Relaxed structures from a DFT study of an adlayer of C6H6 on Si-terminated hexagonal MoSi2(10-11)

They can include metastable forms and reference structures, such as a clean host or a free molecule. Learned potentials proposed many of the starting structures, and made any amorphous part.

A slab (C12H12Mo30Si70), relaxed in rev-vdW-DF2 with the first 45 atoms held:
124
Lattice="13.8718 0 0 -5.2924 12.8226 0 0 0 27.5" pbc="T T F"
Si 7.802 1.327 6.018
Si 2.546 1.763 6
Si 3.97 3.891 6.018
Si -1.287 4.328 6
Si 0.137 6.456 6.018
Si 8.752 6.892 6
Si -3.696 9.02 6.018
Si 4.919 9.457 6
Si 6.343 11.585 6.018
Si 1.086 12.021 6
Si 11.927 1.24 6.596
Si 8.094 3.804 6.596
Si 4.261 6.369 6.596
Si 0.429 8.933 6.596
Si -3.404 11.498 6.596
Si 5.538 2.025 7.139
Mo 0.258 2.458 7.148
Si 1.705 4.59 7.139
Mo 10.297 5.023 7.148
Si -2.128 7.154 7.139
Mo 6.464 7.587 7.148
Si 7.911 9.719 7.139
Mo 2.631 10.152 7.148
Si 4.079 12.283 7.139
Mo -1.202 12.716 7.148
Mo 9.633 1.958 7.717
Mo 5.8 4.523 7.717
Mo 1.968 7.087 7.717
Mo -1.865 9.652 7.717
Mo 8.174 12.216 7.717
Mo 7.054 0.176 8.287
Si 1.803 0.589 8.296
Mo 3.221 2.74 8.287
Si 11.842 3.153 8.296
Mo -0.612 5.305 8.287
Si 8.009 5.718 8.296
Mo 9.427 7.869 8.287
Si 4.176 8.282 8.296
Mo 5.594 10.434 8.287
Si 0.343 10.847 8.296
Si 11.172 0.112 8.839
Si 7.34 2.676 8.839
Si 3.507 5.241 8.839
Si -0.326 7.805 8.839
Si -4.159 10.37 8.839
Si 4.684 0.875 9.43
Si 13.304 1.325 9.376
Si 0.85 3.439 9.43
Si 9.474 3.89 9.374
Si 10.888 6.005 9.429
Si 5.638 6.455 9.376
Si 7.056 8.568 9.429
Si 1.807 9.019 9.375
Si 3.223 11.133 9.43
Si -2.027 11.584 9.374
Si 8.792 0.777 10.091
Si 4.963 3.343 10.09
Si 1.129 5.907 10.091
Si -2.701 8.472 10.084
Si 7.334 11.036 10.089
Mo 11.006 1.958 10.481
Mo 7.178 4.528 10.47
Mo 3.342 7.086 10.482
Mo -0.488 9.651 10.472
Mo -4.325 12.216 10.48
Si 2.401 1.546 10.591
Si -1.432 4.112 10.593
Si 8.608 6.675 10.597
Si 4.775 9.24 10.595
Si 0.941 11.805 10.598
Mo 6.527 1.483 11.184
Mo 2.698 4.042 11.176
Mo -1.134 6.609 11.175
Mo 8.904 9.173 11.168
Mo 5.07 11.739 11.178
Mo 0.069 2.21 11.615
Mo 10.108 4.778 11.609
Mo 6.277 7.338 11.614
Mo 2.444 9.905 11.613
Mo -1.393 12.464 11.608
Si 12.558 0.133 11.841
Si 8.726 2.7 11.839
Si 4.895 5.26 11.849
Si 1.06 7.829 11.844
Si -2.773 10.386 11.844
Si 4.198 2.112 12.241
Si 0.368 4.678 12.24
Si 10.415 7.248 12.239
Si 6.581 9.805 12.237
Si 2.743 12.371 12.241
Si 1.662 0.378 12.827
Si 10.245 0.993 12.837
Si 11.701 2.951 12.833
Si 6.412 3.554 12.82
Si 7.862 5.493 12.832
Si 2.581 6.113 12.836
Si 4.034 8.075 12.832
Si -1.255 8.678 12.824
Si 0.197 10.621 12.83
Si 8.79 11.237 12.831
H 8.811 7.559 15.154
H 10.466 5.699 15.257
H -1.283 12.684 15.318
C 4.701 0.678 15.539
C 10.763 6.711 15.54
C 9.837 7.757 15.476
H 1.15 12.225 15.523
C 6.068 0.422 15.646
H 3.148 2.182 15.592
C 4.219 1.982 15.681
C -3.652 9.053 15.833
H 9.497 9.87 15.782
C 6.958 1.468 15.902
C 5.108 3.029 15.939
H 8.029 1.27 15.978
H 4.734 4.05 16.045
H -1.072 6.148 15.993
C -1.798 6.963 15.954
C 6.477 2.771 16.051
H 7.171 3.591 16.246
C -2.344 9.303 16.25
C -1.417 8.259 16.308
H -2.042 10.316 16.523
H -0.39 8.459 16.622

A slab (C18H18Mo30Si70), relaxed in rev-vdW-DF2 with the first 45 atoms held:
136
Lattice="13.8718 0 0 -5.2924 12.8226 0 0 0 27.5" pbc="T T F"
Si 7.802 1.327 6.018
Si 2.546 1.763 6
Si 3.97 3.891 6.018
Si -1.287 4.328 6
Si 0.137 6.456 6.018
Si 8.752 6.892 6
Si -3.696 9.02 6.018
Si 4.919 9.457 6
Si 6.343 11.585 6.018
Si 1.086 12.021 6
Si 11.927 1.24 6.596
Si 8.094 3.804 6.596
Si 4.261 6.369 6.596
Si 0.429 8.933 6.596
Si -3.404 11.498 6.596
Si 5.538 2.025 7.139
Mo 0.258 2.458 7.148
Si 1.705 4.59 7.139
Mo 10.297 5.023 7.148
Si -2.128 7.154 7.139
Mo 6.464 7.587 7.148
Si 7.911 9.719 7.139
Mo 2.631 10.152 7.148
Si 4.079 12.283 7.139
Mo -1.202 12.716 7.148
Mo 9.633 1.958 7.717
Mo 5.8 4.523 7.717
Mo 1.968 7.087 7.717
Mo -1.865 9.652 7.717
Mo 8.174 12.216 7.717
Mo 7.054 0.176 8.287
Si 1.803 0.589 8.296
Mo 3.221 2.74 8.287
Si 11.842 3.153 8.296
Mo -0.612 5.305 8.287
Si 8.009 5.718 8.296
Mo 9.427 7.869 8.287
Si 4.176 8.282 8.296
Mo 5.594 10.434 8.287
Si 0.343 10.847 8.296
Si 11.172 0.112 8.839
Si 7.34 2.676 8.839
Si 3.507 5.241 8.839
Si -0.326 7.805 8.839
Si -4.159 10.37 8.839
Si 4.683 0.875 9.43
Si 13.306 1.326 9.374
Si 0.851 3.44 9.43
Si 9.472 3.89 9.376
Si 10.888 6.004 9.43
Si 5.64 6.455 9.374
Si 7.056 8.57 9.429
Si 1.806 9.018 9.375
Si 3.222 11.134 9.43
Si -2.026 11.584 9.374
Si 8.795 0.778 10.089
Si 4.961 3.341 10.091
Si 1.129 5.906 10.09
Si -2.706 8.47 10.094
Si 7.336 11.036 10.088
Mo 11.01 1.957 10.475
Mo 7.176 4.524 10.478
Mo 3.344 7.088 10.478
Mo -0.492 9.652 10.474
Mo -4.322 12.219 10.474
Si 2.402 1.547 10.598
Si -1.432 4.111 10.591
Si 8.608 6.676 10.597
Si 4.774 9.242 10.591
Si 0.94 11.803 10.595
Mo 6.532 1.478 11.179
Mo 2.695 4.045 11.183
Mo -1.136 6.607 11.179
Mo 8.901 9.174 11.18
Mo 5.068 11.738 11.179
Mo 0.069 2.211 11.611
Mo 10.108 4.772 11.615
Mo 6.274 7.341 11.607
Mo 2.44 9.904 11.613
Mo -1.39 12.468 11.613
Si 12.563 0.13 11.842
Si 8.728 2.693 11.847
Si 4.896 5.263 11.837
Si 1.058 7.825 11.845
Si -2.776 10.396 11.845
Si 4.203 2.109 12.243
Si 0.361 4.678 12.244
Si 10.406 7.239 12.246
Si 6.574 9.809 12.242
Si 2.738 12.371 12.243
Si 1.657 0.37 12.839
Si 10.256 0.981 12.824
Si 11.699 2.942 12.82
Si 6.411 3.551 12.828
Si 7.862 5.506 12.836
Si 2.588 6.118 12.824
Si 4.036 8.075 12.827
Si -1.261 8.679 12.826
Si 0.195 10.627 12.824
Si 8.783 11.249 12.824
H 6.263 7.88 15.256
C 6.848 8.761 15.53
H 5.141 10.085 15.519
H -0.982 3.458 15.627
H 8.714 7.68 15.574
H 1.901 11.141 15.586
H -0.303 12.306 15.645
C 5.914 0.058 15.731
C -0.88 4.542 15.717
H 1.281 4.487 15.675
C 0.393 5.121 15.744
C 8.228 8.65 15.71
C 6.22 10.002 15.674
C 1.857 12.228 15.692
C 8.332 0.145 15.784
H 10.86 4.898 15.76
C -2.017 5.349 15.801
H 4.005 12.457 15.752
C 5.864 1.445 15.867
C 8.282 1.534 15.922
H 4.898 1.956 15.894
C 0.529 6.506 15.871
C -1.879 6.732 15.925
H 1.523 6.957 15.894
H 9.207 2.111 15.989
C 7.047 2.184 15.966
C -0.607 7.311 15.964
H -2.767 7.365 15.994
C 8.98 9.777 16.046
C 6.973 11.129 16.013
H 7.005 3.269 16.077
H -0.502 8.393 16.068
H 6.487 12.102 16.12
H -3.81 9.697 16.177
C 8.351 11.016 16.201
H 8.941 11.899 16.454

A slab (C18H18Mo30Si70), relaxed in rev-vdW-DF2 with the first 45 atoms held:
136
Lattice="13.8718 0 0 -5.2924 12.8226 0 0 0 27.5" pbc="T T F"
Si 7.802 1.327 6.018
Si 2.546 1.763 6
Si 3.97 3.891 6.018
Si -1.287 4.328 6
Si 0.137 6.456 6.018
Si 8.752 6.892 6
Si -3.696 9.02 6.018
Si 4.919 9.457 6
Si 6.343 11.585 6.018
Si 1.086 12.021 6
Si 11.927 1.24 6.596
Si 8.094 3.804 6.596
Si 4.261 6.369 6.596
Si 0.429 8.933 6.596
Si -3.404 11.498 6.596
Si 5.538 2.025 7.139
Mo 0.258 2.458 7.148
Si 1.705 4.59 7.139
Mo 10.297 5.023 7.148
Si -2.128 7.154 7.139
Mo 6.464 7.587 7.148
Si 7.911 9.719 7.139
Mo 2.631 10.152 7.148
Si 4.079 12.283 7.139
Mo -1.202 12.716 7.148
Mo 9.633 1.958 7.717
Mo 5.8 4.523 7.717
Mo 1.968 7.087 7.717
Mo -1.865 9.652 7.717
Mo 8.174 12.216 7.717
Mo 7.054 0.176 8.287
Si 1.803 0.589 8.296
Mo 3.221 2.74 8.287
Si 11.842 3.153 8.296
Mo -0.612 5.305 8.287
Si 8.009 5.718 8.296
Mo 9.427 7.869 8.287
Si 4.176 8.282 8.296
Mo 5.594 10.434 8.287
Si 0.343 10.847 8.296
Si 11.172 0.112 8.839
Si 7.34 2.676 8.839
Si 3.507 5.241 8.839
Si -0.326 7.805 8.839
Si -4.159 10.37 8.839
Si 4.681 0.874 9.43
Si 13.305 1.326 9.374
Si 0.85 3.441 9.431
Si 9.472 3.889 9.376
Si 10.889 6.004 9.43
Si 5.64 6.454 9.375
Si 7.056 8.57 9.429
Si 1.808 9.019 9.376
Si 3.224 11.134 9.429
Si -2.027 11.582 9.377
Si 8.796 0.779 10.084
Si 4.959 3.341 10.091
Si 1.128 5.905 10.091
Si -2.704 8.471 10.09
Si 7.335 11.036 10.092
Mo 11.008 1.957 10.471
Mo 7.174 4.52 10.479
Mo 3.344 7.088 10.479
Mo -0.489 9.652 10.48
Mo -4.322 12.217 10.475
Si 2.402 1.548 10.598
Si -1.431 4.112 10.592
Si 8.608 6.674 10.591
Si 4.778 9.243 10.594
Si 0.942 11.805 10.595
Mo 6.53 1.479 11.171
Mo 2.697 4.047 11.181
Mo -1.138 6.61 11.179
Mo 8.902 9.171 11.179
Mo 5.072 11.741 11.179
Mo 0.07 2.212 11.612
Mo 10.109 4.773 11.613
Mo 6.279 7.34 11.612
Mo 2.445 9.906 11.61
Mo -1.39 12.467 11.616
Si 12.559 0.141 11.845
Si 8.73 2.69 11.849
Si 4.898 5.261 11.84
Si 1.062 7.826 11.844
Si -2.774 10.387 11.851
Si 4.202 2.111 12.243
Si 10.4 7.241 12.242
Si 6.575 9.807 12.246
Si 2.75 12.379 12.235
Si 0.36 4.674 12.253
Si 1.651 0.371 12.831
Si 10.254 0.997 12.837
Si 11.704 2.948 12.823
Si 6.419 3.547 12.834
Si 7.871 5.51 12.82
Si 2.586 6.123 12.82
Si 4.042 8.077 12.83
Si -1.247 8.681 12.829
Si 0.206 10.632 12.827
Si 8.782 11.239 12.822
H 1.312 12.419 15.037
H 3.096 10.692 15.243
H 0.773 6.059 15.482
C 2.288 12.686 15.453
H 2.565 4.33 15.572
C 0.511 5.005 15.612
C 3.284 11.713 15.584
C 1.518 4.035 15.669
C -0.829 4.628 15.734
H -1.616 5.385 15.686
H 9.765 6.048 15.709
H -2.399 7.871 15.721
H 7.047 1.936 15.761
C 1.182 2.69 15.83
H 7.347 6.613 15.848
C 9.453 7.093 15.774
C 10.409 8.114 15.775
H -3.117 10.245 15.843
C 7.823 1.175 15.871
H 1.967 1.931 15.858
C -0.158 2.314 15.95
C -1.163 3.283 15.909
C 8.094 7.409 15.853
C 7.692 8.743 15.935
C -3.864 9.449 15.854
C 8.648 9.762 15.938
H 11.662 2.99 16.003
H 6.629 8.988 15.994
H 8.334 10.806 16.008
H -0.418 1.258 16.056
C 4.52 12.052 16.136
H 5.3 11.294 16.235
C 9.058 1.512 16.427
C 10.051 0.538 16.563
H 9.243 2.536 16.758
H 11.015 0.799 17.004

A slab (C18H18Mo30Si70), relaxed in rev-vdW-DF2 with the first 45 atoms held:
136
Lattice="13.8718 0 0 -5.2924 12.8226 0 0 0 27.5" pbc="T T F"
Si 7.802 1.327 6.018
Si 2.546 1.763 6
Si 3.97 3.891 6.018
Si -1.287 4.328 6
Si 0.137 6.456 6.018
Si 8.752 6.892 6
Si -3.696 9.02 6.018
Si 4.919 9.457 6
Si 6.343 11.585 6.018
Si 1.086 12.021 6
Si 11.927 1.24 6.596
Si 8.094 3.804 6.596
Si 4.261 6.369 6.596
Si 0.429 8.933 6.596
Si -3.404 11.498 6.596
Si 5.538 2.025 7.139
Mo 0.258 2.458 7.148
Si 1.705 4.59 7.139
Mo 10.297 5.023 7.148
Si -2.128 7.154 7.139
Mo 6.464 7.587 7.148
Si 7.911 9.719 7.139
Mo 2.631 10.152 7.148
Si 4.079 12.283 7.139
Mo -1.202 12.716 7.148
Mo 9.633 1.958 7.717
Mo 5.8 4.523 7.717
Mo 1.968 7.087 7.717
Mo -1.865 9.652 7.717
Mo 8.174 12.216 7.717
Mo 7.054 0.176 8.287
Si 1.803 0.589 8.296
Mo 3.221 2.74 8.287
Si 11.842 3.153 8.296
Mo -0.612 5.305 8.287
Si 8.009 5.718 8.296
Mo 9.427 7.869 8.287
Si 4.176 8.282 8.296
Mo 5.594 10.434 8.287
Si 0.343 10.847 8.296
Si 11.172 0.112 8.839
Si 7.34 2.676 8.839
Si 3.507 5.241 8.839
Si -0.326 7.805 8.839
Si -4.159 10.37 8.839
Si 4.681 0.876 9.43
Si 13.305 1.325 9.373
Si 0.849 3.44 9.43
Si 9.473 3.89 9.375
Si 10.89 6.004 9.431
Si 5.639 6.454 9.376
Si 7.055 8.569 9.43
Si 1.807 9.019 9.374
Si 3.223 11.134 9.429
Si -2.026 11.583 9.375
Si 8.795 0.778 10.087
Si 4.962 3.342 10.089
Si 1.128 5.906 10.092
Si -2.704 8.471 10.09
Si 7.333 11.035 10.094
Mo 11.009 1.96 10.475
Mo 7.176 4.521 10.478
Mo 3.343 7.089 10.478
Mo -0.49 9.653 10.479
Mo -4.324 12.217 10.471
Si 2.4 1.544 10.594
Si -1.432 4.111 10.598
Si 8.607 6.675 10.591
Si 4.775 9.241 10.596
Si 0.941 11.806 10.592
Mo 6.527 1.48 11.178
Mo 2.698 4.042 11.179
Mo -1.137 6.61 11.184
Mo 8.902 9.172 11.18
Mo 5.069 11.739 11.18
Mo 0.071 2.209 11.61
Mo 10.109 4.775 11.614
Mo 6.275 7.337 11.613
Mo 2.441 9.905 11.608
Mo -1.393 12.468 11.613
Si 12.556 0.139 11.846
Si 8.728 2.694 11.842
Si 4.894 5.257 11.849
Si 1.064 7.827 11.838
Si -2.775 10.39 11.845
Si 4.195 2.114 12.242
Si 0.37 4.673 12.243
Si 10.399 7.243 12.244
Si 6.572 9.803 12.247
Si 2.742 12.373 12.243
Si 1.653 0.372 12.823
Si 10.244 0.989 12.826
Si 11.699 2.933 12.839
Si 6.42 3.55 12.828
Si 7.867 5.511 12.819
Si 2.581 6.112 12.827
Si 4.029 8.071 12.837
Si -1.247 8.683 12.825
Si 0.204 10.639 12.827
Si 8.78 11.246 12.822
H 2.352 10.633 15.293
H 6.485 0.012 15.352
H 8.758 6.192 15.644
C 2.906 11.533 15.566
C 2.257 12.772 15.595
H 3.369 0.866 15.662
C 3.171 1.938 15.736
H 5.264 2.48 15.698
H -2.781 7.051 15.701
C 8.94 7.266 15.724
H 6.841 7.777 15.738
H 1.024 1.699 15.783
C 1.856 2.405 15.809
C 4.235 2.845 15.752
C 3.987 4.216 15.847
H 4.819 4.924 15.849
C 10.252 7.749 15.757
C 7.865 8.155 15.788
H 4.77 10.479 15.824
C 8.263 1.102 15.936
C 1.607 3.775 15.907
C 2.672 4.679 15.93
C -3.383 9.121 15.875
H -2.358 9.499 15.903
C 8.103 9.525 15.903
C 4.267 11.449 15.865
H 7.763 2.074 15.951
H 0.579 4.14 15.964
H 2.477 5.75 16.018
C 9.415 10.008 15.952
H 7.264 10.224 15.953
H -4.274 11.08 16.049
C 9.622 1.015 16.243
C 4.979 12.6 16.206
H 6.045 12.54 16.435
H 10.182 1.918 16.496

A slab (C18H18Mo30Si70), relaxed in rev-vdW-DF2 with the first 45 atoms held:
136
Lattice="13.8718 0 0 -5.2924 12.8226 0 0 0 27.5" pbc="T T F"
Si 7.802 1.327 6.018
Si 2.546 1.763 6
Si 3.97 3.891 6.018
Si -1.287 4.328 6
Si 0.137 6.456 6.018
Si 8.752 6.892 6
Si -3.696 9.02 6.018
Si 4.919 9.457 6
Si 6.343 11.585 6.018
Si 1.086 12.021 6
Si 11.927 1.24 6.596
Si 8.094 3.804 6.596
Si 4.261 6.369 6.596
Si 0.429 8.933 6.596
Si -3.404 11.498 6.596
Si 5.538 2.025 7.139
Mo 0.258 2.458 7.148
Si 1.705 4.59 7.139
Mo 10.297 5.023 7.148
Si -2.128 7.154 7.139
Mo 6.464 7.587 7.148
Si 7.911 9.719 7.139
Mo 2.631 10.152 7.148
Si 4.079 12.283 7.139
Mo -1.202 12.716 7.148
Mo 9.633 1.958 7.717
Mo 5.8 4.523 7.717
Mo 1.968 7.087 7.717
Mo -1.865 9.652 7.717
Mo 8.174 12.216 7.717
Mo 7.054 0.176 8.287
Si 1.803 0.589 8.296
Mo 3.221 2.74 8.287
Si 11.842 3.153 8.296
Mo -0.612 5.305 8.287
Si 8.009 5.718 8.296
Mo 9.427 7.869 8.287
Si 4.176 8.282 8.296
Mo 5.594 10.434 8.287
Si 0.343 10.847 8.296
Si 11.172 0.112 8.839
Si 7.34 2.676 8.839
Si 3.507 5.241 8.839
Si -0.326 7.805 8.839
Si -4.159 10.37 8.839
Si 4.683 0.875 9.431
Si 13.306 1.326 9.374
Si 0.85 3.442 9.429
Si 9.472 3.89 9.376
Si 10.888 6.005 9.431
Si 5.64 6.454 9.373
Si 7.054 8.569 9.429
Si 1.807 9.02 9.374
Si 3.224 11.134 9.429
Si -2.026 11.583 9.377
Si 8.796 0.779 10.089
Si 4.958 3.341 10.092
Si 1.131 5.91 10.088
Si -2.703 8.471 10.088
Si 7.334 11.035 10.088
Mo 11.011 1.961 10.477
Mo 7.172 4.521 10.472
Mo 3.346 7.091 10.471
Mo -0.489 9.649 10.48
Mo -4.324 12.215 10.483
Si 2.403 1.548 10.596
Si -1.433 4.113 10.591
Si 8.605 6.674 10.593
Si 4.775 9.242 10.598
Si 0.943 11.806 10.592
Mo 6.531 1.48 11.181
Mo 2.694 4.048 11.184
Mo -1.135 6.608 11.179
Mo 8.903 9.172 11.168
Mo 5.069 11.741 11.183
Mo 0.068 2.211 11.608
Mo 10.104 4.775 11.617
Mo 6.277 7.339 11.611
Mo 2.445 9.906 11.611
Mo -1.388 12.467 11.614
Si 12.566 0.129 11.835
Si 8.724 2.697 11.847
Si 4.894 5.265 11.842
Si 1.064 7.827 11.846
Si -2.771 10.386 11.85
Si 4.203 2.112 12.246
Si 0.364 4.681 12.239
Si 10.4 7.242 12.242
Si 6.579 9.805 12.239
Si 2.736 12.374 12.244
Si 1.664 0.38 12.83
Si 10.259 0.99 12.818
Si 11.7 2.949 12.83
Si 6.411 3.562 12.83
Si 7.863 5.514 12.827
Si 2.584 6.122 12.818
Si 4.03 8.067 12.837
Si -1.249 8.683 12.83
Si 0.208 10.64 12.822
Si 8.79 11.238 12.837
H -3.696 9.001 15.093
H 0.219 2.712 15.194
H 7.76 8.419 15.249
H -0.692 5.018 15.413
C 0.878 3.535 15.48
C 9.873 8.019 15.465
H 2.63 2.285 15.572
C 0.367 4.831 15.602
C 8.517 7.698 15.566
C 8.418 0.125 15.742
C 2.236 3.297 15.691
H 2.11 11.042 15.659
C 1.995 12.125 15.739
H 4.122 12.503 15.671
C 8.276 1.511 15.84
H 9.16 2.153 15.828
H -1.97 7.344 15.776
H -0.163 12.048 15.829
C 0.721 12.689 15.835
C 5.872 1.251 15.935
C 7.002 2.073 15.938
C 10.842 7.088 15.856
H 4.876 1.691 16.012
H 6.889 3.157 16.015
C 3.085 4.35 16.038
C 1.215 5.885 15.956
H 0.82 6.899 16.045
H 7.07 6.201 16.134
C 8.131 6.45 16.058
H 4.151 4.167 16.191
C 2.573 5.643 16.178
C 10.455 5.84 16.345
C 9.099 5.522 16.449
H 3.237 6.468 16.44
H 11.207 5.113 16.655
H 8.798 4.548 16.841

A slab (C24H24Mo30Si70), relaxed in rev-vdW-DF2 with the first 45 atoms held:
148
Lattice="13.8718 0 0 -5.2924 12.8226 0 0 0 27.5" pbc="T T F"
Si 7.802 1.327 6.018
Si 2.546 1.763 6
Si 3.97 3.891 6.018
Si -1.287 4.328 6
Si 0.137 6.456 6.018
Si 8.752 6.892 6
Si -3.696 9.02 6.018
Si 4.919 9.457 6
Si 6.343 11.585 6.018
Si 1.086 12.021 6
Si 11.927 1.24 6.596
Si 8.094 3.804 6.596
Si 4.261 6.369 6.596
Si 0.429 8.933 6.596
Si -3.404 11.498 6.596
Si 5.538 2.025 7.139
Mo 0.258 2.458 7.148
Si 1.705 4.59 7.139
Mo 10.297 5.023 7.148
Si -2.128 7.154 7.139
Mo 6.464 7.587 7.148
Si 7.911 9.719 7.139
Mo 2.631 10.152 7.148
Si 4.079 12.283 7.139
Mo -1.202 12.716 7.148
Mo 9.633 1.958 7.717
Mo 5.8 4.523 7.717
Mo 1.968 7.087 7.717
Mo -1.865 9.652 7.717
Mo 8.174 12.216 7.717
Mo 7.054 0.176 8.287
Si 1.803 0.589 8.296
Mo 3.221 2.74 8.287
Si 11.842 3.153 8.296
Mo -0.612 5.305 8.287
Si 8.009 5.718 8.296
Mo 9.427 7.869 8.287
Si 4.176 8.282 8.296
Mo 5.594 10.434 8.287
Si 0.343 10.847 8.296
Si 11.172 0.112 8.839
Si 7.34 2.676 8.839
Si 3.507 5.241 8.839
Si -0.326 7.805 8.839
Si -4.159 10.37 8.839
Si 4.682 0.876 9.43
Si 13.304 1.326 9.375
Si 0.849 3.44 9.431
Si 9.473 3.89 9.372
Si 10.889 6.005 9.429
Si 5.639 6.454 9.374
Si 7.057 8.568 9.428
Si 1.807 9.018 9.378
Si 3.223 11.133 9.43
Si -2.026 11.583 9.375
Si 8.79 0.776 10.092
Si 4.962 3.343 10.089
Si 1.129 5.907 10.091
Si -2.702 8.471 10.09
Si 7.336 11.037 10.09
Mo 11.005 1.957 10.472
Mo 7.177 4.524 10.468
Mo 3.345 7.087 10.482
Mo -0.488 9.651 10.481
Mo -4.323 12.219 10.478
Si 2.399 1.546 10.595
Si -1.432 4.111 10.594
Si 8.609 6.673 10.594
Si 4.776 9.24 10.594
Si 0.945 11.807 10.597
Mo 6.526 1.483 11.183
Mo 2.697 4.044 11.18
Mo -1.137 6.609 11.179
Mo 8.904 9.172 11.177
Mo 5.07 11.738 11.171
Mo 0.065 2.21 11.614
Mo 10.11 4.776 11.61
Mo 6.28 7.336 11.61
Mo 2.446 9.905 11.616
Mo -1.392 12.467 11.608
Si 12.554 0.136 11.85
Si 8.724 2.703 11.84
Si 4.896 5.26 11.848
Si 1.066 7.821 11.848
Si -2.773 10.388 11.848
Si 4.199 2.114 12.241
Si 0.363 4.674 12.247
Si 10.401 7.243 12.243
Si 6.581 9.801 12.232
Si 2.748 12.372 12.249
Si 1.655 0.373 12.835
Si 10.235 0.993 12.831
Si 11.698 2.938 12.823
Si 6.417 3.559 12.821
Si 7.867 5.5 12.825
Si 2.586 6.114 12.832
Si 4.042 8.069 12.833
Si -1.249 8.681 12.829
Si 0.206 10.639 12.829
Si 8.784 11.241 12.828
H 5.88 11.269 14.661
H -2.012 5.503 14.957
H 4.219 0.001 15.138
H 0.168 6.7 15.099
C 4.771 0.893 15.44
H 3.035 2.182 15.353
C -1.171 5.045 15.483
C 0.056 5.71 15.55
H 3.747 10.302 15.49
C 4.108 2.119 15.552
C 5.407 11.683 15.555
H 1.371 12.681 15.577
C 6.143 0.814 15.681
H 12.224 0.362 15.839
H 9.64 6.021 15.752
C 9.351 7.073 15.804
H -2.483 7.798 15.769
C 10.332 8.07 15.808
C 4.82 3.264 15.922
H 7.232 6.646 15.86
C 8 7.423 15.873
C 9.961 9.414 15.882
H -3.144 10.192 15.878
C 6.856 1.958 16.048
H 11.597 3.263 16.009
H 4.306 4.226 15.999
C 7.629 8.765 15.955
H 6.575 9.041 16.021
C 8.61 9.761 15.961
H 8.317 10.81 16.04
C 4.208 11.139 16.021
C -1.315 3.782 16.064
H 7.931 1.893 16.229
C 6.192 3.182 16.173
C 1.141 5.11 16.196
H 2.098 5.635 16.249
C 5.999 12.759 16.22
H 6.75 4.078 16.454
C -0.229 3.182 16.704
C 0.999 3.846 16.77
H -0.336 2.194 17.157
C 3.602 11.672 17.161
H 1.845 3.378 17.277
C 10.682 0.471 17.357
H 2.667 11.249 17.532
C 4.192 12.749 17.827
H 11.139 1.312 17.882
H 9.007 0.343 18.715
